Relaxed structures: F-43m CuI(110) on P63mc CdS(11-20)

6 cells of CuI(110) on 3 of CdS(11-20), with [1-1-2] along [1-100]; the film is strained by −2.0% and −2.2% in the plane and +2.2% along its normal. The learned potential PET-MAD placed the film on the substrate, for up to three pairs of terminations. DFT then relaxed up to 6 Å on each side of the interface, with the rest of the substrate held and the rest of the film rigid, and the same atoms of each slab alone.

The interface (54 Cd, 54 Cu, 54 I and 54 S atoms), relaxed in r2SCAN+rVV10:
216
Lattice="0 7.1867 0 -20.2823 0 0 0 0 50.4" pbc="T T F"
S -19.54 2.268 6.996
S -12.779 2.268 6.996
S -6.018 2.268 6.996
S -16.159 4.918 7
S -9.399 4.918 7
S -2.638 4.918 7
Cd -17.235 2.802 7.615
Cd -10.474 2.802 7.615
Cd -3.713 2.802 7.615
Cd -13.854 4.382 7.614
Cd -7.093 4.382 7.614
Cd -0.332 4.382 7.614
Cd -13.53 1.165 9.118
Cd -6.769 1.165 9.118
Cd -0.008 1.165 9.118
Cd -16.911 6.02 9.121
Cd -10.15 6.02 9.121
Cd -3.39 6.02 9.121
S -16.096 1.238 9.218
S -9.335 1.238 9.218
S -2.574 1.238 9.218
S -19.477 5.948 9.217
S -12.716 5.948 9.217
S -5.955 5.948 9.217
S -19.473 2.373 11.239
S -12.713 2.373 11.239
S -5.952 2.373 11.239
S -16.093 4.813 11.241
S -9.332 4.813 11.241
S -2.571 4.813 11.241
Cd -16.926 2.417 11.311
Cd -10.165 2.417 11.311
Cd -3.404 2.417 11.311
Cd -13.544 4.767 11.311
Cd -6.784 4.767 11.311
Cd -0.023 4.767 11.311
Cd -20.28 1.198 13.337
S -16.059 1.198 13.337
Cd -13.519 1.198 13.337
S -9.299 1.198 13.337
Cd -6.758 1.198 13.337
S -2.538 1.198 13.337
S -19.44 5.989 13.337
Cd -16.899 5.989 13.337
S -12.679 5.989 13.337
Cd -10.138 5.989 13.337
S -5.918 5.989 13.337
Cd -3.378 5.989 13.337
S -19.44 2.396 15.411
Cd -16.899 2.396 15.411
S -12.679 2.396 15.411
Cd -10.138 2.396 15.411
S -5.918 2.396 15.411
Cd -3.378 2.396 15.411
Cd -20.28 4.791 15.411
S -16.059 4.791 15.411
Cd -13.519 4.791 15.411
S -9.299 4.791 15.411
Cd -6.758 4.791 15.411
S -2.538 4.791 15.411
Cd -20.28 1.198 17.486
S -16.059 1.198 17.486
Cd -13.519 1.198 17.486
S -9.299 1.198 17.486
Cd -6.758 1.198 17.486
S -2.538 1.198 17.486
S -19.44 5.989 17.486
Cd -16.899 5.989 17.486
S -12.679 5.989 17.486
Cd -10.138 5.989 17.486
S -5.918 5.989 17.486
Cd -3.378 5.989 17.486
Cd -0.066 4.562 19.389
S -15.993 4.66 19.378
Cd -3.512 2.33 19.532
Cd -10.136 2.484 19.542
S -2.59 4.694 19.532
Cd -6.798 4.787 19.54
S -19.392 2.214 19.611
Cd -16.83 2.3 19.612
S -6.033 2.365 19.613
S -12.695 2.488 19.611
Cd -13.47 4.901 19.607
S -9.338 4.919 19.641
Cd -17.099 5.834 21.31
Cd -0.194 0.738 21.372
S -15.907 0.855 21.495
S -2.665 1.033 21.542
S -12.657 6.384 21.529
S -19.556 5.574 21.573
S -5.899 5.952 21.608
Cd -6.817 1.137 21.743
Cd -3.356 5.777 21.726
Cd -10.124 6.255 21.702
S -9.346 1.496 21.754
Cd -13.446 1.643 21.928
S -16.109 4.211 22.933
Cd -17.264 1.998 23.198
Cd -13.778 5.128 23.311
Cd -20.216 4.011 23.483
Cd -6.847 4.559 23.472
S -19.607 1.514 23.597
Cd -3.37 2.316 23.617
Cd -10.269 2.927 23.674
S -5.846 2.253 23.787
S -2.362 4.605 23.752
S -9.227 5.244 23.813
S -12.743 2.937 24.056
Cu -17.155 4.256 24.838
Cu -2.983 5.41 25.727
Cu -19.95 1.139 25.807
Cu -13.092 4.567 25.759
Cu -9.862 5.859 25.841
I -12.112 7.122 25.786
I -2.267 0.795 25.891
Cu -6.436 2.892 25.87
I -5.581 5.469 25.997
I -15.52 5.697 26.149
I -8.938 2.314 26.151
I -19.093 3.64 26.25
Cu -13.101 1.281 27.798
I -15.618 1.994 27.893
Cu -9.721 3.987 27.896
I -19.076 7.06 27.947
I -2.208 4.395 28.028
I -5.541 1.86 28.097
Cu -2.971 1.931 28.112
I -12.278 3.829 28.095
I -8.896 6.372 28.187
Cu -6.347 6.622 28.175
Cu -16.497 6.83 28.278
Cu -19.982 4.724 28.471
Cu -16.401 2.93 30.132
Cu -13.136 5.209 30.103
I -12.395 0.496 30.206
Cu -9.85 0.515 30.208
I -2.159 0.706 30.217
I -8.978 2.933 30.248
Cu -6.423 2.987 30.238
I -19.017 3.16 30.241
I -15.712 5.434 30.248
Cu -19.87 0.714 30.277
I -5.54 5.405 30.277
Cu -2.976 5.452 30.258
I -15.71 1.836 32.378
Cu -13.14 1.791 32.38
I -5.569 1.836 32.378
Cu -2.998 1.791 32.38
Cu -19.9 4.187 32.38
I -12.329 4.232 32.378
Cu -9.759 4.187 32.38
I -2.188 4.232 32.378
I -19.09 6.627 32.378
Cu -16.52 6.582 32.38
I -8.949 6.627 32.378
Cu -6.379 6.582 32.38
Cu -19.9 0.594 34.542
I -12.329 0.638 34.54
Cu -9.759 0.594 34.542
I -2.188 0.638 34.54
I -19.09 3.034 34.54
Cu -16.52 2.989 34.542
I -8.949 3.034 34.54
Cu -6.379 2.989 34.542
I -15.71 5.429 34.54
Cu -13.14 5.385 34.542
I -5.569 5.429 34.54
Cu -2.998 5.385 34.542
I -15.71 1.836 36.702
Cu -13.14 1.791 36.703
I -5.569 1.836 36.702
Cu -2.998 1.791 36.703
Cu -19.9 4.187 36.703
I -12.329 4.232 36.702
Cu -9.759 4.187 36.703
I -2.188 4.232 36.702
I -19.09 6.627 36.702
Cu -16.52 6.582 36.703
I -8.949 6.627 36.702
Cu -6.379 6.582 36.703
I -12.303 0.602 38.828
I -2.162 0.602 38.828
I -19.063 2.998 38.828
I -8.922 2.998 38.828
I -15.683 5.393 38.828
I -5.542 5.393 38.828
Cu -19.871 0.551 38.929
Cu -9.73 0.551 38.929
Cu -16.491 2.946 38.929
Cu -6.35 2.946 38.929
Cu -13.11 5.342 38.929
Cu -2.969 5.342 38.929
I -15.629 1.724 40.986
I -5.488 1.724 40.986
I -12.249 4.119 40.986
I -2.107 4.119 40.986
I -19.009 6.515 40.986
I -8.868 6.515 40.986
Cu -12.961 1.534 41.152
Cu -2.82 1.534 41.152
Cu -19.722 3.929 41.152
Cu -9.58 3.929 41.152
Cu -16.341 6.325 41.152
Cu -6.2 6.325 41.152
Cu -10.191 1.207 42.124
Cu -0.05 1.207 42.124
Cu -16.952 3.602 42.124
Cu -6.811 3.602 42.124
Cu -13.571 5.998 42.124
Cu -3.43 5.998 42.124
I -12.302 0.605 43.411
I -2.161 0.605 43.411
I -19.063 3.001 43.411
I -8.922 3.001 43.411
I -15.683 5.396 43.411
I -5.542 5.396 43.411

The strained slab of F-43m CuI(110) alone (54 Cu and 54 I atoms), relaxed in r2SCAN+rVV10:
108
Lattice="0 7.1867 0 -20.2823 0 0 0 0 32" pbc="T T F"
I -12.41 0.598 7.131
I -2.254 0.598 7.127
I -19.144 2.978 7.164
I -8.971 2.99 7.189
I -5.638 5.336 7.177
I -15.769 5.363 7.164
Cu -3.442 5.877 8.279
Cu -10.281 1.164 8.358
Cu -0.162 1.191 8.432
Cu -13.619 5.928 8.37
Cu -17.053 3.592 8.476
Cu -6.925 3.628 8.605
Cu -12.974 1.59 9.4
Cu -2.789 1.603 9.398
Cu -19.712 3.985 9.419
Cu -9.562 4.006 9.434
Cu -6.278 6.327 9.422
Cu -16.381 6.358 9.415
I -15.653 1.732 9.549
I -5.49 1.7 9.539
I -12.258 4.14 9.56
I -2.117 4.15 9.57
I -19.046 6.548 9.553
I -8.922 6.563 9.567
Cu -19.901 0.562 11.637
Cu -6.37 2.946 11.576
Cu -16.511 2.951 11.618
Cu -13.136 5.348 11.633
Cu -2.995 5.352 11.649
I -12.342 0.614 11.707
Cu -9.77 0.569 11.659
I -2.193 0.613 11.709
I -19.087 3.006 11.72
I -8.945 3.006 11.725
I -15.712 5.4 11.714
I -5.57 5.393 11.719
I -15.734 1.839 13.849
I -5.593 1.839 13.849
I -12.354 4.235 13.849
I -2.213 4.235 13.849
I -19.115 6.63 13.849
I -8.974 6.63 13.849
Cu -13.164 1.794 13.851
Cu -3.023 1.794 13.851
Cu -19.925 4.19 13.851
Cu -9.784 4.19 13.851
Cu -16.545 6.585 13.851
Cu -6.404 6.585 13.851
Cu -19.925 0.597 16.013
I -12.354 0.641 16.011
Cu -9.784 0.597 16.013
I -2.213 0.641 16.011
I -19.115 3.037 16.011
Cu -16.545 2.992 16.013
I -8.974 3.037 16.011
Cu -6.404 2.992 16.013
I -15.734 5.433 16.011
Cu -13.164 5.388 16.013
I -5.593 5.433 16.011
Cu -3.023 5.388 16.013
I -15.734 1.839 18.173
Cu -13.164 1.794 18.175
I -5.593 1.839 18.173
Cu -3.023 1.794 18.175
Cu -19.925 4.19 18.175
I -12.354 4.235 18.173
Cu -9.784 4.19 18.175
I -2.213 4.235 18.173
I -19.115 6.63 18.173
Cu -16.545 6.585 18.175
I -8.974 6.63 18.173
Cu -6.404 6.585 18.175
I -12.327 0.605 20.299
I -2.186 0.605 20.299
I -19.088 3.001 20.299
I -8.947 3.001 20.299
I -15.708 5.396 20.299
I -5.567 5.396 20.299
Cu -19.896 0.554 20.4
Cu -9.755 0.554 20.4
Cu -16.515 2.949 20.4
Cu -6.374 2.949 20.4
Cu -13.135 5.345 20.4
Cu -2.994 5.345 20.4
I -15.654 1.727 22.457
I -5.513 1.727 22.457
I -12.273 4.122 22.457
I -2.132 4.122 22.457
I -19.034 6.518 22.457
I -8.893 6.518 22.457
Cu -12.986 1.537 22.623
Cu -2.844 1.537 22.623
Cu -19.746 3.932 22.623
Cu -9.605 3.932 22.623
Cu -16.366 6.328 22.623
Cu -6.225 6.328 22.623
Cu -10.216 1.21 23.595
Cu -0.074 1.21 23.595
Cu -16.976 3.605 23.595
Cu -6.835 3.605 23.595
Cu -13.596 6.001 23.595
Cu -3.455 6.001 23.595
I -12.327 0.608 24.882
I -2.186 0.608 24.882
I -19.088 3.004 24.882
I -8.947 3.004 24.882
I -15.707 5.399 24.882
I -5.566 5.399 24.882
